Relaxed structures: Fm-3m PbS(100) on I4/mmm Ca4Sb2O(001)

5 cells of PbS(100) on 4 of Ca4Sb2O(001), with [031] along [010]; the film is strained by −0.4% and −0.4% in the plane and +0.4% along its normal. The learned potential PET-MAD placed the film on the substrate, for up to three pairs of terminations. DFT then relaxed up to 6 Å on each side of the interface, with the rest of the substrate held and the rest of the film rigid, and the same atoms of each slab alone.

The interface (48 Ca, 12 O, 40 Pb, 40 S and 24 Sb atoms), relaxed in r2SCAN+rVV10:
164
Lattice="9.358 0 0 0 9.358 0 0 0 60.48" pbc="T T F"
Ca 0 0 7.677
Ca 4.679 0 7.677
Ca 0 4.679 7.677
Ca 4.679 4.679 7.677
Sb 2.336 2.341 7.913
Sb 7.015 2.341 7.913
Sb 2.336 7.02 7.913
Sb 7.015 7.02 7.913
O 0 4.677 10.146
O 4.679 4.677 10.146
O 0 9.356 10.146
O 4.679 9.356 10.146
Ca 0.001 2.338 10.204
Ca 4.68 2.338 10.204
Ca 2.338 4.676 10.202
Ca 7.017 4.676 10.202
Ca 0.001 7.017 10.204
Ca 4.68 7.017 10.204
Ca 2.338 9.355 10.202
Ca 7.017 9.355 10.202
Sb 2.339 2.339 12.47
Sb 7.019 2.339 12.47
Sb 2.339 7.019 12.47
Sb 7.019 7.019 12.47
Ca 0 0 12.892
Ca 4.679 0 12.892
Ca 0 4.679 12.892
Ca 4.679 4.679 12.892
Ca 2.339 2.339 15.646
Ca 7.019 2.339 15.646
Ca 2.339 7.019 15.646
Ca 7.019 7.019 15.646
Sb 0 0 16.069
Sb 4.679 0 16.069
Sb 0 4.679 16.069
Sb 4.679 4.679 16.069
Ca 2.339 0 18.333
Ca 7.019 0 18.333
Ca 0 2.339 18.333
O 2.339 2.339 18.333
Ca 4.679 2.339 18.333
O 7.019 2.339 18.333
Ca 2.339 4.679 18.333
Ca 7.019 4.679 18.333
Ca 0 7.019 18.333
O 2.339 7.019 18.333
Ca 4.679 7.019 18.333
O 7.019 7.019 18.333
Sb 0 0 20.597
Sb 4.679 0 20.597
Sb 0 4.679 20.597
Sb 4.679 4.679 20.597
Ca 2.339 2.339 21.019
Ca 7.019 2.339 21.019
Ca 2.339 7.019 21.019
Ca 7.019 7.019 21.019
Ca 0 0 23.773
Ca 4.679 0 23.773
Ca 0 4.679 23.773
Ca 4.679 4.679 23.773
Sb 2.339 2.339 24.195
Sb 7.019 2.339 24.195
Sb 2.339 7.019 24.195
Sb 7.019 7.019 24.195
O 4.68 -0.001 26.194
O 0.001 4.679 26.193
Ca 6.973 0.001 26.435
Ca 4.694 2.318 26.428
Ca 0.003 2.385 26.436
Ca 2.321 4.665 26.428
Ca 7.04 4.693 26.428
Ca 0 6.972 26.436
Ca 4.666 7.038 26.428
Ca 2.387 9.356 26.436
O 4.68 4.678 26.459
O 0.001 -0.001 26.554
Sb 2.413 2.294 28.708
Sb 7.065 2.411 28.708
Sb 2.297 6.947 28.709
Sb 6.949 7.061 28.709
Ca 0 0 28.891
Ca 4.682 4.678 28.993
Ca 0.007 4.68 29.64
Ca 4.681 9.352 29.638
S 4.691 4.673 31.818
Pb 3.296 2.167 31.855
Pb 7.199 3.279 31.855
Pb 2.181 6.065 31.862
Pb 6.081 7.185 31.862
S 6.433 0.699 32.043
S 0.719 2.945 32.044
S 8.665 6.416 32.043
S 2.962 8.646 32.044
Pb 0.017 9.351 32.188
S 0.018 9.355 34.799
Pb 6.449 0.888 34.925
S 3.725 1.914 34.93
Pb 0.905 2.922 34.925
S 7.457 3.705 34.933
S 1.932 5.648 34.931
Pb 8.481 6.429 34.926
S 5.667 7.439 34.934
Pb 2.942 8.464 34.926
Pb 4.694 4.676 35.004
S 6.567 0.933 37.931
Pb 3.76 1.869 37.931
S 0.952 2.804 37.931
Pb 7.503 3.74 37.931
S 4.696 4.676 37.931
Pb 1.888 5.612 37.931
S 8.439 6.548 37.931
Pb 5.631 7.484 37.931
S 2.824 8.419 37.931
Pb 0.017 9.355 37.931
Pb 6.567 0.933 40.914
S 3.76 1.869 40.914
Pb 0.952 2.804 40.914
S 7.503 3.74 40.914
Pb 4.696 4.676 40.914
S 1.888 5.612 40.914
Pb 8.439 6.548 40.914
S 5.631 7.484 40.914
Pb 2.824 8.419 40.914
S 0.017 9.355 40.914
S 6.567 0.933 43.897
Pb 3.76 1.869 43.897
S 0.952 2.804 43.897
Pb 7.503 3.74 43.897
S 4.696 4.676 43.897
Pb 1.888 5.612 43.897
S 8.439 6.548 43.897
Pb 5.631 7.484 43.897
S 2.824 8.419 43.897
Pb 0.017 9.355 43.897
Pb 6.567 0.933 46.879
S 3.76 1.869 46.879
Pb 0.952 2.804 46.879
S 7.503 3.74 46.879
Pb 4.696 4.676 46.879
S 1.888 5.612 46.879
Pb 8.439 6.548 46.879
S 5.631 7.484 46.879
Pb 2.824 8.419 46.879
S 0.017 9.355 46.879
S 6.573 0.93 50.033
Pb 3.763 1.865 49.988
S 0.959 2.801 50.033
Pb 7.506 3.736 49.988
S 4.702 4.673 50.033
Pb 1.892 5.608 49.988
S 8.445 6.545 50.033
Pb 5.635 7.479 49.988
S 2.83 8.416 50.033
Pb 0.02 9.351 49.988
Pb 6.57 0.923 52.816
S 3.768 1.865 52.765
Pb 0.956 2.795 52.816
S 7.511 3.737 52.765
Pb 4.699 4.666 52.816
S 1.896 5.608 52.765
Pb 8.442 6.538 52.816
S 5.639 7.48 52.765
Pb 2.827 8.409 52.816
S 0.025 9.351 52.765

The strained slab of Fm-3m PbS(100) alone (40 Pb and 40 S atoms), relaxed in r2SCAN+rVV10:
80
Lattice="9.358 0 0 0 9.358 0 0 0 34.56" pbc="T T F"
S 6.575 0.928 6.919
Pb 3.762 1.853 6.869
S 0.961 2.8 6.919
Pb 7.505 3.725 6.869
S 4.704 4.671 6.919
Pb 1.89 5.596 6.869
S 8.447 6.543 6.919
Pb 5.633 7.468 6.869
S 2.832 8.415 6.919
Pb 0.019 9.34 6.869
Pb 6.571 0.926 9.695
S 3.766 1.863 9.65
Pb 0.956 2.798 9.695
S 7.509 3.734 9.65
Pb 4.699 4.669 9.695
S 1.894 5.606 9.65
Pb 8.442 6.541 9.695
S 5.638 7.477 9.65
Pb 2.828 8.412 9.695
S 0.023 9.349 9.65
S 6.567 0.929 12.806
Pb 3.759 1.865 12.806
S 0.952 2.8 12.806
Pb 7.502 3.736 12.806
S 4.695 4.672 12.806
Pb 1.888 5.608 12.806
S 8.438 6.544 12.806
Pb 5.631 7.479 12.806
S 2.823 8.415 12.806
Pb 0.016 9.351 12.806
Pb 6.567 0.929 15.789
S 3.759 1.865 15.789
Pb 0.952 2.8 15.789
S 7.502 3.736 15.789
Pb 4.695 4.672 15.789
S 1.888 5.608 15.789
Pb 8.438 6.544 15.789
S 5.631 7.479 15.789
Pb 2.823 8.415 15.789
S 0.016 9.351 15.789
S 6.567 0.929 18.772
Pb 3.759 1.865 18.772
S 0.952 2.8 18.772
Pb 7.502 3.736 18.772
S 4.695 4.672 18.772
Pb 1.888 5.608 18.772
S 8.438 6.544 18.772
Pb 5.631 7.479 18.772
S 2.823 8.415 18.772
Pb 0.016 9.351 18.772
Pb 6.567 0.929 21.755
S 3.759 1.865 21.755
Pb 0.952 2.8 21.755
S 7.502 3.736 21.755
Pb 4.695 4.672 21.755
S 1.888 5.608 21.755
Pb 8.438 6.544 21.755
S 5.631 7.479 21.755
Pb 2.823 8.415 21.755
S 0.016 9.351 21.755
S 6.573 0.926 24.908
Pb 3.763 1.861 24.863
S 0.958 2.797 24.908
Pb 7.506 3.732 24.863
S 4.701 4.669 24.908
Pb 1.891 5.604 24.863
S 8.444 6.54 24.908
Pb 5.634 7.475 24.863
S 2.83 8.412 24.908
Pb 0.019 9.347 24.863
S 3.767 1.861 27.64
S 7.51 3.733 27.64
S 1.896 5.604 27.64
S 5.639 7.476 27.64
S 0.024 9.347 27.64
Pb 6.57 0.919 27.692
Pb 0.955 2.791 27.692
Pb 4.698 4.662 27.692
Pb 8.441 6.534 27.692
Pb 2.827 8.405 27.692
